Relaxed point defects in Cd4SeS3 (Pmn21)

Each is one defect in a periodic cell, named by the atoms that it adds and removes. Nearby atoms may have rearranged, and its site needn't be the most stable one. Unless it was free, the lattice is the bulk crystal's, which may come from another functional.

One interstitial N atom (Cd32NS24Se8, net moment 1 μB), relaxed in r2SCAN+rVV10 with the lattice free:
65
Lattice="8.2814 -7.2599 6.8103 -16.5682 14.5437 0.032 -0.0964 -14.6238 13.6271" pbc="T T T"
Cd -0.002 -1.292 3.264
Cd -6.143 2.467 3.292
Cd -8.293 5.946 3.281
Cd -14.445 9.717 3.309
S -2.1 -2.453 4.104
S 2.115 -2.423 4.097
S -4.136 1.18 4.13
S -10.38 4.81 4.168
S -6.193 4.843 4.173
S -12.425 8.467 4.178
Cd -2.071 -2.394 6.64
Cd 2.087 -2.32 6.626
Cd 4.17 -6.016 6.679
Cd -4.246 1.224 6.664
Cd -10.406 4.827 6.713
Cd -6.274 4.841 6.715
Cd 0.133 -5.774 6.763
Cd -8.337 1.179 6.894
S -2.096 -4.763 7.528
Se -12.616 6.035 7.543
S 2.213 -4.669 7.569
Se -4.236 -1.241 7.553
S -0.006 -1.25 7.55
S -10.411 2.446 7.601
S -6.255 2.45 7.585
S -8.34 6.031 7.568
S -0.468 -7.906 7.979
Cd -6.199 -4.935 10.055
Cd -2.155 -4.824 10.062
Cd -8.346 -1.386 10.119
Cd -14.492 2.383 10.078
Cd -10.424 2.421 10.144
Cd 4.074 -8.495 10.157
Cd -4.157 -1.198 10.192
Cd -0.076 -8.547 10.445
S -4.145 -6.129 10.933
S -10.453 -2.561 10.899
S -6.213 -2.531 10.856
S -2.16 -9.844 11.012
S 2.036 -9.788 10.972
Se -8.278 1.131 11.002
S -12.455 1.177 10.991
Se -0.005 -5.998 11.057
Cd -10.429 -2.823 13.429
Cd -6.429 -2.537 13.376
Cd 4.196 -13.358 13.502
Cd 1.951 -9.845 13.528
Cd -4.171 -5.985 13.472
Cd -0.034 -13.469 13.571
Cd -2.116 -9.824 13.561
Cd -8.342 -6.188 13.64
N -8.463 -1.97 13.923
S -2.114 -12.231 14.347
S 2.046 -12.24 14.332
Se -12.443 -1.333 14.336
Se -4.188 -8.451 14.393
S -0.069 -8.544 14.368
S -10.507 -5.12 14.414
S -6.283 -4.897 14.354
Cd 4.12 -15.805 16.942
Cd -2.195 -12.215 16.878
Cd -10.48 -4.928 16.942
Cd -4.237 -8.501 17.041
Se -0.05 -13.436 17.795
Se -8.324 -6.18 17.772
